Relaxed point defects in KBiO3 (R-3)

Each is one defect in a periodic cell, named by the atoms that it adds and removes. Nearby atoms may have rearranged, and its site needn't be the most stable one. Unless it was free, the lattice is the bulk crystal's, which may come from another functional.

One interstitial K atom (Bi26K27O78, charge +1), loosely relaxed in r2SCAN+rVV10:
131
Lattice="-11.3486 -3.276 6.0297 -2.8371 -11.4662 -6.0297 8.5114 -8.1901 6.0297" pbc="T T T"
O -2.328 -13.085 -4.375
O -4.6 -11.094 -4.253
O -1.679 -10.107 -4.238
Bi -2.863 -11.446 -3.132
O -1.111 -14.985 -1.921
O -3.485 -13.107 -1.911
O 1.657 -16.068 -1.796
O -9.054 -13.08 -1.77
O -1.191 -11.222 -1.813
O -6.851 -11.135 -1.78
O -3.937 -10.17 -1.791
O -0.591 -8.161 -1.784
O -1.105 -5.266 -1.792
K -0.001 -3.267 -0.567
K 2.868 -18.009 -0.476
K -11.342 -13.119 -0.451
K 0.111 -13.06 -0.458
K -5.766 -13.035 -0.464
K -2.849 -8.161 -0.471
K -2.839 -14.746 -0.001
K -0.012 -6.55 0.441
K 0.093 -16.452 0.464
K -5.785 -16.427 0.459
K -8.543 -11.479 0.478
K -2.817 -11.355 0.46
K 2.86 -11.437 0.474
K -5.682 -6.569 0.452
O 1.16 -4.53 1.648
O -1.697 -3.635 1.658
O -1.738 -19.32 1.793
O 1.176 -18.353 1.781
O -4.483 -18.265 1.815
O -7.967 -16.418 1.781
O 3.381 -16.408 1.772
O -10.273 -14.409 1.801
O 1.037 -14.405 1.813
O -7.33 -13.421 1.797
O 3.988 -13.392 1.786
O -5.051 -11.57 1.819
O -10.783 -11.524 1.801
O 0.57 -11.509 1.798
O -7.412 -9.525 1.795
O -1.722 -9.465 1.782
O 3.922 -9.458 1.792
O -10.169 -8.517 1.794
O -4.503 -8.53 1.773
O 1.166 -8.466 1.796
O -7.93 -6.617 1.793
O -2.272 -6.623 1.776
O 3.417 -6.582 1.782
O -4.591 -4.596 1.789
O -2.188 -16.382 1.911
O -4.563 -14.504 1.922
O -1.747 -13.376 1.917
Bi -5.66 -19.651 2.92
Bi 0.01 -19.681 2.933
Bi -8.528 -14.745 2.933
Bi 2.824 -14.728 2.922
Bi -5.669 -9.859 2.927
Bi -11.36 -9.838 2.929
Bi 0.01 -9.812 2.932
Bi 5.669 -9.808 2.921
Bi -8.499 -4.927 2.927
Bi -2.836 -4.938 2.893
Bi 2.848 -4.89 2.892
Bi -0.01 -3.266 2.87
Bi -8.495 -18.019 3.098
Bi -2.811 -18.041 3.133
Bi 2.828 -17.999 3.097
Bi -11.362 -13.112 3.111
Bi -5.684 -13.132 3.138
Bi 0.001 -13.084 3.137
Bi 5.663 -13.094 3.103
Bi -8.506 -8.212 3.107
Bi -2.85 -8.209 3.097
Bi 2.832 -8.163 3.105
Bi -5.658 -3.293 3.11
Bi -2.826 -14.756 3.159
O -1.087 -4.648 4.111
O -3.995 -19.38 4.239
O -6.75 -18.356 4.231
O 2.243 -16.322 4.23
O 4.491 -14.436 4.232
O 1.756 -13.425 4.242
O -6.253 -11.44 4.249
O 5.093 -11.403 4.235
O -4.004 -9.555 4.235
O -9.689 -9.542 4.243
O -6.761 -8.564 4.238
O -1.118 -8.557 4.248
O 4.575 -8.497 4.235
O -9.065 -6.52 4.24
O -3.406 -6.512 4.233
O 2.214 -6.451 4.211
O -6.823 -4.629 4.244
O -3.871 -3.616 4.218
O -1.074 -18.395 4.253
O -9.053 -16.345 4.251
O -6.867 -14.456 4.254
O -9.625 -13.466 4.258
O -0.566 -11.399 4.253
O 1.663 -9.491 4.257
O -3.346 -16.402 4.375
O -1.137 -14.389 4.37
O -3.994 -13.49 4.38
K -5.679 -16.376 5.587
K 0.002 -16.416 5.594
K -8.521 -11.466 5.573
K -2.826 -11.468 5.588
K 2.846 -11.449 5.579
K -0.021 -6.669 5.571
K -5.696 -6.586 5.556
K -5.681 -19.644 6.481
K 0.011 -9.863 6.5
K -5.666 -9.83 6.487
K 5.676 -9.796 6.462
K -8.507 -4.922 6.471
K -2.834 -14.753 6.597
O -4.593 -17.671 7.822
O -5.12 -14.777 7.819
O -1.73 -12.754 7.819
O -4.497 -11.754 7.816
O 1.186 -11.774 7.828
O -2.246 -9.859 7.812
O 3.435 -9.89 7.831
O -4.56 -7.831 7.803
O -7.318 -6.84 7.807
Bi -2.825 -11.46 9.128
O -4.015 -12.781 10.263
O -1.081 -11.815 10.266
O -3.403 -9.774 10.258

One interstitial O atom (Bi26K26O79, charge -2), relaxed in r2SCAN+rVV10:
131
Lattice="-11.3486 -3.276 6.0297 -2.8371 -11.4662 -6.0297 8.5114 -8.1901 6.0297" pbc="T T T"
O -2.256 -13.16 -4.263
O -4.583 -11.132 -4.233
O -1.684 -10.083 -4.227
Bi -2.832 -11.482 -3.113
O 1.67 -16.113 -1.813
O -1.09 -15.107 -1.817
O -3.387 -13.09 -1.794
O -9.125 -13.033 -1.792
O -1.121 -11.266 -1.841
O -6.822 -11.209 -1.811
O -3.878 -10.238 -1.771
O -0.626 -8.16 -1.789
O -1.13 -5.281 -1.794
K -2.966 -8.142 -0.491
K -0.05 -3.301 -0.464
K 2.862 -17.992 -0.409
K -0.002 -13.198 -0.396
K -11.371 -13.055 -0.421
K -5.613 -13.065 -0.434
K -0.042 -16.477 0.431
K -8.477 -11.405 0.436
K -5.666 -16.35 0.465
K -2.693 -11.426 0.49
K -0.075 -6.592 0.46
K 2.793 -11.582 0.577
K -5.646 -6.588 0.559
O 4.234 -13.759 1.645
O 0.179 -11.42 1.575
O -1.745 -19.279 1.789
O -4.512 -18.312 1.777
O 1.189 -18.331 1.79
O -7.929 -16.427 1.798
O -2.294 -16.397 1.78
O -10.266 -14.411 1.79
O -4.591 -14.398 1.812
O -7.362 -13.396 1.79
O -1.645 -13.386 1.824
O -5.052 -11.509 1.822
O -7.397 -9.485 1.832
O 3.947 -9.475 1.764
O -1.762 -9.338 1.762
O -10.125 -8.491 1.829
O 1.181 -8.464 1.771
O 3.428 -6.598 1.769
O -2.322 -6.542 1.798
O 1.073 -4.593 1.767
O -4.61 -4.533 1.799
O -1.694 -3.533 1.797
O 3.36 -16.378 1.868
O 0.929 -14.661 1.904
O -10.684 -11.527 1.853
O -4.512 -8.474 1.851
O -7.9 -6.6 1.86
Bi -5.659 -19.653 2.922
Bi 0.007 -19.63 2.927
Bi -8.532 -14.747 2.939
Bi -2.815 -14.684 2.947
O 2.223 -12.511 2.905
Bi -0.007 -9.831 2.872
Bi 5.678 -9.835 2.922
Bi -2.867 -4.874 2.936
Bi 2.833 -4.93 2.9
Bi 2.734 -14.625 3.039
Bi -11.322 -9.832 2.951
Bi -5.653 -9.837 2.961
Bi -8.517 -4.919 2.956
Bi -8.514 -18.029 3.102
Bi -2.833 -17.978 3.096
Bi 2.866 -17.987 3.132
Bi -11.357 -13.115 3.119
Bi -5.698 -13.109 3.111
Bi 0.132 -13.097 3.146
Bi 5.652 -13.13 3.05
Bi -8.489 -8.195 3.148
Bi -2.832 -8.159 3.134
Bi 2.843 -8.202 3.088
Bi -0.001 -3.286 3.084
Bi -5.706 -3.242 3.097
O -3.998 -19.337 4.233
O -6.755 -18.345 4.222
O -1.075 -18.319 4.233
O -9.119 -16.359 4.232
O -3.415 -16.323 4.236
O -6.889 -14.443 4.248
O -6.303 -11.418 4.234
O 5.133 -11.412 4.227
O 1.674 -9.512 4.22
O -1.069 -8.518 4.231
O 4.615 -8.477 4.204
O 2.238 -6.511 4.205
O -1.176 -4.622 4.227
O -3.944 -3.566 4.243
O -1.308 -14.28 4.321
O 4.434 -14.276 4.334
O -9.622 -13.469 4.259
O -4.023 -13.46 4.289
O -0.469 -11.381 4.259
O -3.973 -9.551 4.27
O -9.682 -9.525 4.296
O -6.744 -8.529 4.284
O -9.092 -6.51 4.285
O -3.427 -6.478 4.267
O -6.836 -4.606 4.254
O 2.454 -16.416 4.391
O 1.314 -14.082 4.653
K 2.709 -11.714 5.397
K -5.655 -16.339 5.535
K 0.043 -16.248 5.512
K -2.741 -11.552 5.548
K -8.532 -11.515 5.587
K -5.681 -6.538 5.597
K -0.007 -6.543 5.57
K -2.843 -14.802 6.504
K -5.653 -9.863 6.483
K 0.055 -9.802 6.465
K 5.584 -9.82 6.468
K -8.518 -4.907 6.48
K -5.764 -19.533 6.55
O -4.452 -17.639 7.776
O -5.119 -14.782 7.791
O -4.486 -11.773 7.817
O 1.127 -11.754 7.84
O -2.231 -9.881 7.825
O 3.342 -9.86 7.794
O -4.586 -7.866 7.821
O -7.349 -6.842 7.813
O -1.765 -12.808 7.864
Bi -2.835 -11.462 9.142
O -4.001 -12.793 10.279
O -1.083 -11.784 10.285
O -3.41 -9.767 10.271

One K vacancy (Bi26K25O78, charge -1), relaxed in r2SCAN+rVV10:
129
Lattice="-11.3486 -3.276 6.0297 -2.8371 -11.4662 -6.0297 8.5114 -8.1901 6.0297" pbc="T T T"
O -2.241 -13.135 -4.281
O -4.588 -11.144 -4.28
O -1.688 -10.106 -4.283
Bi -2.838 -11.461 -3.115
O 1.689 -16.126 -1.801
O -1.058 -15.079 -1.819
O -9.135 -13.052 -1.798
O -3.334 -13.08 -1.825
O -6.86 -11.192 -1.817
O -1.185 -11.085 -1.829
O -3.99 -10.219 -1.827
O -0.595 -8.114 -1.819
O -1.07 -5.213 -1.798
K 2.835 -18.052 -0.46
K -11.377 -13.077 -0.463
K 0.025 -3.255 -0.46
K -0.298 -12.968 -0.371
K -5.413 -12.913 -0.372
K -2.81 -8.498 -0.374
K 0.012 -16.327 0.446
K -8.476 -11.5 0.447
K -0.052 -6.56 0.446
K -5.696 -16.309 0.454
K 2.786 -11.513 0.451
K -5.615 -6.559 0.453
O -1.78 -19.304 1.802
O -4.529 -18.272 1.806
O 1.132 -18.316 1.767
O -7.947 -16.415 1.816
O -2.246 -16.393 1.821
O 3.374 -16.429 1.76
O -10.245 -14.357 1.756
O 1.085 -14.382 1.815
O -7.329 -13.402 1.815
O 4.001 -13.409 1.815
O -10.758 -11.471 1.766
O -7.411 -9.507 1.824
O 3.904 -9.522 1.806
O -10.164 -8.453 1.804
O 1.133 -8.484 1.821
O -7.898 -6.589 1.806
O -2.276 -6.602 1.814
O 3.418 -6.626 1.798
O -4.572 -4.562 1.816
O 1.112 -4.595 1.766
O -1.645 -3.594 1.762
O -4.611 -14.44 1.876
O -1.693 -13.345 1.875
O -5.048 -11.511 1.874
O 0.625 -11.506 1.875
O -1.785 -9.525 1.873
O -4.539 -8.433 1.876
Bi -0.029 -19.651 2.925
Bi -5.688 -19.631 2.936
Bi 2.831 -14.763 2.942
Bi -8.534 -14.724 2.941
Bi -11.338 -9.8 2.925
Bi 5.661 -9.843 2.936
Bi -8.493 -4.905 2.937
Bi -2.815 -4.898 2.943
Bi 2.848 -4.935 2.924
Bi -2.837 -14.709 2.973
Bi -5.656 -9.838 2.972
Bi -0.031 -9.835 2.971
Bi -8.537 -18 3.129
Bi -2.849 -17.986 3.114
Bi 2.815 -18.042 3.061
Bi -11.363 -13.067 3.058
Bi 5.668 -13.126 3.129
Bi -8.489 -8.186 3.116
Bi 2.814 -8.21 3.113
Bi -5.65 -3.261 3.13
Bi 0.034 -3.275 3.061
Bi -5.681 -13.1 3.153
Bi 0.001 -13.102 3.152
Bi -2.842 -8.181 3.152
O -4.023 -19.332 4.247
O -1.103 -18.353 4.248
O 2.24 -16.368 4.223
O -9.204 -16.321 4.229
O 4.547 -14.541 4.23
O -9.628 -13.408 4.221
O -9.676 -9.518 4.248
O 4.567 -8.552 4.246
O -9.069 -6.496 4.247
O 2.259 -6.514 4.246
O -1.127 -4.611 4.221
O -3.864 -3.524 4.232
O -6.779 -18.324 4.254
O -3.406 -16.323 4.275
O -6.883 -14.441 4.276
O -1.162 -14.448 4.298
O -3.957 -13.466 4.319
O 1.762 -13.472 4.275
O -6.263 -11.42 4.299
O -0.546 -11.428 4.317
O 5.075 -11.441 4.255
O -4.02 -9.49 4.318
O 1.651 -9.522 4.274
O -6.768 -8.536 4.275
O -1.096 -8.518 4.298
O -3.395 -6.47 4.278
O -6.814 -4.618 4.255
K -5.664 -16.35 5.595
K 0.015 -16.392 5.599
K -8.538 -11.471 5.596
K -2.841 -11.459 5.579
K 2.808 -11.462 5.595
K -5.659 -6.569 5.595
K 0.002 -6.528 5.598
K -5.702 -19.623 6.491
K -2.837 -14.727 6.513
K 5.658 -9.859 6.491
K -5.674 -9.826 6.514
K -0.011 -9.828 6.513
K -8.477 -4.902 6.491
O -4.573 -17.659 7.819
O -5.097 -14.798 7.846
O -1.736 -12.75 7.833
O -4.513 -11.77 7.833
O 1.181 -11.748 7.846
O -2.275 -9.857 7.832
O 3.393 -9.864 7.819
O -4.599 -7.836 7.844
O -7.339 -6.866 7.816
Bi -2.841 -11.459 9.143
O -4.016 -12.802 10.279
O -1.089 -11.803 10.278
O -3.415 -9.77 10.279
